Relaxed structures: R-3m Cs2O(10-14) on Pm-3m KMnF3(100)

2 cells of Cs2O(10-14) on 2 of KMnF3(100), with [1-210] along [001]; the film is strained by +3.6% and +0.0% in the plane and −1.6% along its normal. The learned potential PET-MAD placed the film on the substrate, for up to three pairs of terminations. DFT then relaxed up to 6 Å on each side of the interface, with the rest of the substrate held and the rest of the film rigid, and the same atoms of each slab alone.

The interface (28 Cs, 60 F, 20 K, 20 Mn and 14 O atoms), relaxed in r2SCAN+rVV10:
142
Lattice="5.8731 5.8731 0 -5.8731 5.8731 0 0 0 51.2" pbc="T T F"
F -2.935 2.935 6.824
F -0.009 5.875 6.822
F 5.864 5.875 6.822
F -2.935 8.809 6.824
K 0 2.938 7.037
K -2.93 5.878 7.035
K 2.943 5.878 7.035
K 0 8.811 7.037
F -1.469 1.468 8.829
Mn 2.935 2.936 8.77
F -4.404 4.408 8.823
F -1.467 4.405 8.827
F 1.469 4.408 8.823
F 4.406 4.405 8.827
Mn -0.001 5.872 8.769
Mn 5.872 5.872 8.769
F -4.403 7.34 8.826
F -1.469 7.341 8.829
F 1.47 7.34 8.826
Mn 2.935 8.809 8.77
K -0.002 2.937 10.815
F 2.935 2.936 10.762
F -5.871 5.873 10.76
K -2.939 5.874 10.813
F 0.002 5.873 10.76
K 2.934 5.874 10.813
K -0.002 8.81 10.815
F 2.935 8.809 10.762
Mn 0 0 12.736
F -1.468 1.468 12.736
F 1.468 1.468 12.736
Mn -2.937 2.937 12.736
Mn 2.937 2.937 12.736
F -4.405 4.405 12.736
F -1.468 4.405 12.736
F 1.468 4.405 12.736
F 4.405 4.405 12.736
Mn 0 5.873 12.736
F -1.468 7.341 12.736
F 1.468 7.341 12.736
F 0 0 14.813
F -2.937 2.937 14.813
K 0 2.937 14.813
F 2.937 2.937 14.813
K -2.937 5.873 14.813
F 0 5.873 14.813
K 2.936 5.873 14.813
K 0 8.81 14.813
Mn 0 0 16.889
F -1.468 1.468 16.889
F 1.468 1.468 16.889
Mn -2.937 2.937 16.889
Mn 2.937 2.937 16.889
F -4.405 4.405 16.889
F -1.468 4.405 16.889
F 1.468 4.405 16.889
F 4.405 4.405 16.889
Mn 0 5.873 16.889
F -1.468 7.341 16.889
F 1.468 7.341 16.889
F 0 0 18.965
F -2.937 2.937 18.965
K 0 2.937 18.965
F 2.937 2.937 18.965
K -2.937 5.873 18.965
F 0 5.873 18.965
K 2.936 5.873 18.965
K 0 8.81 18.965
F -4.405 4.405 21.025
F -1.462 4.397 21.031
Mn 0.003 5.87 21.013
F -4.404 7.339 21.039
F -1.47 7.341 21.024
F 1.475 7.333 21.019
Mn 2.939 8.806 21.013
F -1.468 10.276 21.039
F -1.462 1.462 21.055
F 1.473 4.397 21.057
Mn -2.933 8.805 21.072
Mn 0.003 11.741 21.071
K 0.104 2.828 23.099
K 3.041 5.766 23.099
F -0.017 5.902 23.066
K -3.02 5.953 23.094
F 2.909 8.822 23.066
K -0.083 8.89 23.094
F -2.921 8.791 23.169
F 0.014 11.729 23.168
Mn 0.005 5.865 25.043
F -4.379 7.311 25.014
Mn 2.941 8.8 25.044
F -1.442 10.248 25.014
F 1.401 4.467 25.086
F 4.338 7.404 25.089
F -1.39 7.258 25.164
F 1.547 10.195 25.163
F -1.489 4.421 25.275
F 1.447 7.359 25.287
Mn 2.935 2.934 25.416
Mn 5.871 5.87 25.419
Cs 0.04 2.89 27.401
Cs 2.978 5.825 27.403
Cs -3.027 5.958 27.395
O -2.9 8.767 27.371
Cs -0.092 8.896 27.397
O 0.038 11.704 27.375
Cs 2.701 3.157 30.214
Cs 5.638 6.095 30.216
O -0.107 3.028 30.342
Cs 0.003 5.855 30.292
O 2.83 5.964 30.343
Cs 2.939 8.793 30.292
Cs -0.293 3.241 33.101
Cs -3.053 5.908 33.108
O -0.21 6.048 33.11
Cs 2.643 6.178 33.101
Cs -0.116 8.845 33.108
O 2.727 8.984 33.11
Cs 2.712 3.08 35.944
Cs -3.339 3.35 35.938
Cs 5.648 6.017 35.944
O -3.255 6.156 35.946
Cs -0.402 6.287 35.938
O -0.318 9.093 35.946
Cs -0.334 3.189 38.781
O 2.51 3.329 38.783
Cs 2.603 6.126 38.781
O 5.446 6.265 38.783
Cs -3.447 6.395 38.774
Cs -0.511 9.332 38.774
Cs -0.452 6.281 41.403
Cs 2.485 9.218 41.403
Cs 2.295 3.52 41.624
Cs 5.232 6.456 41.624
O -0.535 3.422 41.663
O 2.402 6.359 41.663
O -1.114 6.892 43.983
O 1.822 9.829 43.983
Cs -1.115 3.997 44.375
Cs 1.821 6.934 44.375
Cs -3.737 6.575 44.606
Cs -0.8 9.511 44.606

The strained slab of R-3m Cs2O(10-14) alone (28 Cs and 14 O atoms), relaxed in r2SCAN+rVV10:
42
Lattice="5.8731 5.8731 0 -5.8731 5.8731 0 0 0 30.72" pbc="T T F"
Cs -2.98 5.874 6.722
Cs -0.044 8.811 6.722
Cs 0.297 2.586 6.955
Cs 3.234 5.523 6.955
O -2.667 8.494 7.284
O 0.27 11.43 7.285
O -0.246 3.136 9.653
Cs -0.146 5.976 9.692
O 2.691 6.072 9.652
Cs 2.791 8.912 9.692
Cs 2.597 3.223 9.92
Cs 5.534 6.16 9.92
Cs -0.435 3.36 12.525
Cs -3.194 6.027 12.532
O -0.351 6.166 12.534
Cs 2.502 6.296 12.525
Cs -0.258 8.963 12.532
O 2.585 9.103 12.534
Cs 2.57 3.199 15.368
Cs 5.507 6.135 15.368
O -3.396 6.275 15.37
Cs -0.544 6.405 15.361
O -0.46 9.211 15.37
Cs 2.393 9.342 15.361
Cs -0.475 3.308 18.205
O 2.368 3.447 18.206
Cs 2.461 6.244 18.205
O 5.304 6.384 18.206
Cs -3.589 6.514 18.198
Cs -0.652 9.45 18.198
Cs -0.593 6.4 20.826
Cs 2.343 9.336 20.826
Cs 2.154 3.638 21.048
Cs 5.09 6.575 21.048
O -0.676 3.541 21.087
O 2.26 6.478 21.087
O -1.256 7.011 23.407
O 1.681 9.947 23.407
Cs -1.257 4.116 23.799
Cs 1.68 7.053 23.799
Cs -3.878 6.694 24.03
Cs -0.942 9.63 24.03

The interface (28 Cs, 60 F, 20 K, 20 Mn and 14 O atoms), relaxed in r2SCAN+rVV10:
142
Lattice="5.8731 5.8731 0 -5.8731 5.8731 0 0 0 51.2" pbc="T T F"
F -1.467 1.469 6.52
F 1.468 1.473 6.522
F -4.409 4.411 6.521
F -1.472 4.406 6.521
F 1.464 4.411 6.521
F 4.401 4.406 6.521
F -1.467 7.342 6.52
F 1.468 7.346 6.522
Mn -0.002 0.001 6.573
Mn 2.934 2.937 6.573
Mn -0.002 5.874 6.573
Mn 2.934 8.81 6.573
K 0 2.944 8.463
F 2.935 2.936 8.532
K -2.933 5.876 8.46
F -0.003 5.873 8.532
K 2.941 5.876 8.46
F 5.87 5.873 8.532
K 0 8.817 8.463
F 2.935 8.809 8.532
F 1.467 1.47 10.502
Mn 2.934 2.935 10.506
F -4.405 4.409 10.502
F -1.466 4.403 10.502
F 1.468 4.409 10.502
Mn -0.002 5.872 10.506
Mn 5.872 5.872 10.506
F -1.47 7.341 10.503
F 1.467 7.343 10.502
F 4.403 7.341 10.503
Mn 2.934 8.809 10.506
F -1.466 10.276 10.502
F 0 0 12.474
F -2.937 2.937 12.474
K 0 2.937 12.474
F 2.937 2.937 12.474
K -2.937 5.873 12.474
F 0 5.873 12.474
K 2.936 5.873 12.474
K 0 8.81 12.474
Mn 0 0 14.55
F -1.468 1.468 14.55
F 1.468 1.468 14.55
Mn -2.937 2.937 14.55
Mn 2.937 2.937 14.55
F -4.405 4.405 14.55
F -1.468 4.405 14.55
F 1.468 4.405 14.55
F 4.405 4.405 14.55
Mn 0 5.873 14.55
F -1.468 7.341 14.55
F 1.468 7.341 14.55
F 0 0 16.627
F -2.937 2.937 16.627
K 0 2.937 16.627
F 2.937 2.937 16.627
K -2.937 5.873 16.627
F 0 5.873 16.627
K 2.936 5.873 16.627
K 0 8.81 16.627
Mn 0 0 18.703
F -1.468 1.468 18.703
F 1.468 1.468 18.703
Mn -2.937 2.937 18.703
Mn 2.937 2.937 18.703
F -4.405 4.405 18.703
F -1.468 4.405 18.703
F 1.468 4.405 18.703
F 4.405 4.405 18.703
Mn 0 5.873 18.703
F -1.468 7.341 18.703
F 1.468 7.341 18.703
K -0.002 2.939 20.742
K -2.932 5.869 20.706
K 2.935 5.875 20.742
K 0.006 8.805 20.705
F -0.081 0.083 20.762
F 2.852 3.02 20.762
F 0.082 5.796 20.762
F 3.013 8.729 20.763
F -1.469 7.346 22.572
F 1.467 10.277 22.574
Mn -0.002 0.003 22.836
F 1.465 1.47 22.777
Mn -2.93 2.931 22.842
Mn 2.935 2.94 22.836
F -1.455 4.395 22.763
F 4.403 4.411 22.775
Mn 0.006 5.868 22.843
F 1.482 7.326 22.773
F -1.465 1.469 23.016
F 1.471 4.401 23.019
K -2.934 5.871 24.517
K 0.003 8.807 24.517
K 0.054 2.885 24.873
F -3.172 3.178 24.862
K 2.996 5.819 24.873
F -0.244 6.112 24.862
F -2.747 8.623 24.881
F 0.187 11.558 24.881
O 0.164 2.782 27.55
Cs 0.212 5.673 27.649
O 3.102 5.718 27.55
Cs -0.039 0.049 27.679
Cs -2.726 2.736 27.65
Cs 2.897 2.985 27.678
Cs -0.207 3.157 30.464
Cs -2.909 5.867 30.53
Cs 2.729 6.093 30.465
Cs 0.027 8.803 30.53
O -3.015 3.032 30.566
O -0.079 5.969 30.566
Cs -3.237 3.282 33.345
Cs -0.3 6.218 33.345
Cs 2.813 3.012 33.352
Cs 5.75 5.949 33.352
O -3.153 6.088 33.354
O -0.216 9.025 33.354
Cs -0.232 3.121 36.188
O 2.611 3.26 36.19
Cs 2.705 6.058 36.188
O 5.548 6.197 36.19
Cs -3.346 6.327 36.182
Cs -0.409 9.264 36.182
Cs -0.518 0.563 39.018
O -0.434 3.369 39.027
Cs 2.419 3.499 39.018
Cs -0.341 6.166 39.025
O 2.503 6.306 39.027
Cs 2.596 9.103 39.025
Cs -3.395 6.322 41.647
Cs -0.459 9.258 41.647
Cs -0.648 3.56 41.868
O -0.542 6.4 41.907
Cs 2.288 6.497 41.868
O 2.395 9.336 41.907
O -4.058 6.933 44.227
O -1.121 9.87 44.227
Cs -1.122 6.975 44.619
Cs 1.814 9.911 44.619
Cs 2.129 3.679 44.851
Cs 5.066 6.616 44.851
